Relaxed crystal structures

MgTiNi2Bi2 (I-42d), relaxed in r2SCAN:
{"group": "I-42d", "cell": {"a": 6.1, "c": 12.234}, "sites": [["Mg", "4a", 0, 0, 0], ["Ti", "4b", 0, 0, 0.5], ["Ni", "8d", 0.272, 0.25, 0.125], ["Bi", "8c", 0, 0, 0.2455]]}

TlAgTiTe3 (Cmcm), relaxed in r2SCAN:
{"group": "Cmcm", "cell": {"a": 4.015, "b": 15.438, "c": 11.033}, "sites": [["Ti", "4a", 0, 0, 0], ["Ag", "4c", 0, 0.4478, 0.25], ["Tl", "4c", 0, 0.7601, 0.25], ["Te", "8f", 0, 0.3719, 0.0288], ["Te", "4c", 0, 0.0702, 0.25]]}

CaTiPd2Bi2 (I-42d), relaxed in r2SCAN:
{"group": "I-42d", "cell": {"a": 6.478, "c": 13.129}, "sites": [["Ca", "4a", 0, 0, 0], ["Ti", "4b", 0, 0, 0.5], ["Pd", "8d", 0.2871, 0.25, 0.125], ["Bi", "8c", 0, 0, 0.244]]}

SrTiPd2Bi2 (I-42d), relaxed in r2SCAN:
{"group": "I-42d", "cell": {"a": 6.612, "c": 13.329}, "sites": [["Sr", "4a", 0, 0, 0], ["Ti", "4b", 0, 0, 0.5], ["Pd", "8d", 0.2978, 0.25, 0.125], ["Bi", "8c", 0, 0, 0.2459]]}

CaTiAu2Sn2 (I-42d), relaxed in r2SCAN:
{"group": "I-42d", "cell": {"a": 6.476, "c": 13.112}, "sites": [["Ca", "4a", 0, 0, 0], ["Ti", "4b", 0, 0, 0.5], ["Au", "8d", 0.2809, 0.25, 0.125], ["Sn", "8c", 0, 0, 0.245]]}

NaTiPdAgBi2 (I212121), relaxed in r2SCAN:
{"group": "I2_12_12_1", "cell": {"a": 6.382, "b": 6.532, "c": 13.305}, "sites": [["Na", "4c", 0, 0.25, 0.1269], ["Ti", "4c", 0, 0.25, 0.6372], ["Pd", "4a", 0.7108, 0, 0.25], ["Ag", "4b", 0.25, 0.9723, 0], ["Bi", "4c", 0, 0.25, 0.3642], ["Bi", "4c", 0, 0.25, 0.8809]]}

SrTiPd2Bi2 (R3m), relaxed in r2SCAN:
{"group": "R3m", "cell": {"a": 4.61, "c": 24.376}, "sites": [["Ti", "3a", 0, 0, 0], ["Pd", "3a", 0, 0, 0.1017], ["Bi", "3a", 0, 0, 0.2592], ["Sr", "3a", 0, 0, 0.5012], ["Pd", "3a", 0, 0, 0.6332], ["Bi", "3a", 0, 0, 0.7435]]}

KTiPtAuSb2 (R3m), relaxed in r2SCAN:
{"group": "R3m", "cell": {"a": 4.449, "c": 27.232}, "sites": [["Ti", "3a", 0, 0, 0], ["Au", "3a", 0, 0, 0.0957], ["Sb", "3a", 0, 0, 0.2688], ["K", "3a", 0, 0, 0.5109], ["Pt", "3a", 0, 0, 0.6408], ["Sb", "3a", 0, 0, 0.7395]]}

MgTiNi2Bi2 (R3m), relaxed in r2SCAN:
{"group": "R3m", "cell": {"a": 4.318, "c": 21.214}, "sites": [["Ti", "3a", 0, 0, 0], ["Ni", "3a", 0, 0, 0.117], ["Bi", "3a", 0, 0, 0.2474], ["Mg", "3a", 0, 0, 0.4972], ["Ni", "3a", 0, 0, 0.6271], ["Bi", "3a", 0, 0, 0.7485]]}

CaTiNiPtBi2 (I212121), relaxed in r2SCAN:
{"group": "I2_12_12_1", "cell": {"a": 6.393, "b": 6.338, "c": 12.923}, "sites": [["Ca", "4c", 0, 0.25, 0.1172], ["Ti", "4c", 0, 0.25, 0.6257], ["Ni", "4a", 0.7184, 0, 0.25], ["Pt", "4b", 0.25, 0.9518, 0], ["Bi", "4c", 0, 0.25, 0.3578], ["Bi", "4c", 0, 0.25, 0.8687]]}

SrTiPd2Sb2 (I-42d), relaxed in r2SCAN:
{"group": "I-42d", "cell": {"a": 6.507, "c": 13.035}, "sites": [["Sr", "4a", 0, 0, 0], ["Ti", "4b", 0, 0, 0.5], ["Pd", "8d", 0.2961, 0.25, 0.125], ["Sb", "8c", 0, 0, 0.2488]]}

SrCaTi2Pd4Sb4 (I-4), relaxed in r2SCAN:
{"group": "I-4", "cell": {"a": 6.433, "c": 12.935}, "sites": [["Sr", "2a", 0, 0, 0], ["Ca", "2c", 0, 0.5, 0.25], ["Ti", "2b", 0, 0, 0.5], ["Ti", "2d", 0, 0.5, 0.75], ["Pd", "8g", 0.2898, 0.2519, 0.1261], ["Sb", "4e", 0, 0, 0.2484], ["Sb", "4f", 0, 0.5, 0.0034]]}

Sr2CaTi3Pd6Sb6 (Fdd2), relaxed in r2SCAN:
{"group": "Fdd2", "cell": {"a": 9.131, "b": 27.377, "c": 12.979}, "sites": [["Ca", "8a", 0, 0, 0.001], ["Sr", "16b", 0.001, 0.3344, -0.0006], ["Ti", "8a", 0, 0, 0.5], ["Ti", "16b", -0.0003, 0.3332, 0.5], ["Pd", "16b", 0.0212, 0.0893, 0.1243], ["Pd", "16b", 0.0237, 0.425, 0.1252], ["Pd", "16b", 0.0185, 0.7567, 0.1258], ["Sb", "8a", 0, 0, 0.2476], ["Sb", "8a", 0, 0, 0.7561], ["Sb", "16b", 0.0029, 0.3318, 0.2481], ["Sb", "16b", -0.0048, 0.333, 0.7501]]}

Sr2CaTi3Pd6Sb6 (P3m1), relaxed in r2SCAN:
{"group": "P3m1", "cell": {"a": 4.493, "c": 23.724}, "sites": [["Ti", "1a", 0, 0, 0], ["Sb", "1c", "2/3", "1/3", 0.0777], ["Pd", "1a", 0, 0, 0.1025], ["Sr", "1b", "1/3", "2/3", 0.1731], ["Sb", "1a", 0, 0, 0.2678], ["Pd", "1b", "1/3", "2/3", 0.3079], ["Ti", "1c", "2/3", "1/3", 0.3415], ["Sb", "1b", "1/3", "2/3", 0.4191], ["Pd", "1c", "2/3", "1/3", 0.4441], ["Sr", "1a", 0, 0, 0.5146], ["Sb", "1c", "2/3", "1/3", 0.6096], ["Pd", "1a", 0, 0, 0.6493], ["Ti", "1b", "1/3", "2/3", 0.6841], ["Sb", "1a", 0, 0, 0.7595], ["Pd", "1b", "1/3", "2/3", 0.79], ["Ca", "1c", "2/3", "1/3", 0.8422], ["Sb", "1b", "1/3", "2/3", 0.9248], ["Pd", "1c", "2/3", "1/3", 0.9664]]}

Sr2CaTi3Pd6Sb6 (P-3m1), relaxed in r2SCAN:
{"group": "P-3m1", "cell": {"a": 4.547, "c": 22.067}, "sites": [["Ca", "1a", 0, 0, 0], ["Sr", "2c", 0, 0, 0.3302], ["Ti", "2c", 0, 0, 0.1605], ["Ti", "1b", 0, 0, 0.5], ["Sb", "2d", "1/3", "2/3", 0.0853], ["Sb", "2d", "1/3", "2/3", 0.4246], ["Sb", "2d", "1/3", "2/3", 0.7648], ["Pd", "2d", "1/3", "2/3", 0.2117], ["Pd", "2d", "1/3", "2/3", 0.5514], ["Pd", "2d", "1/3", "2/3", 0.8918]]}
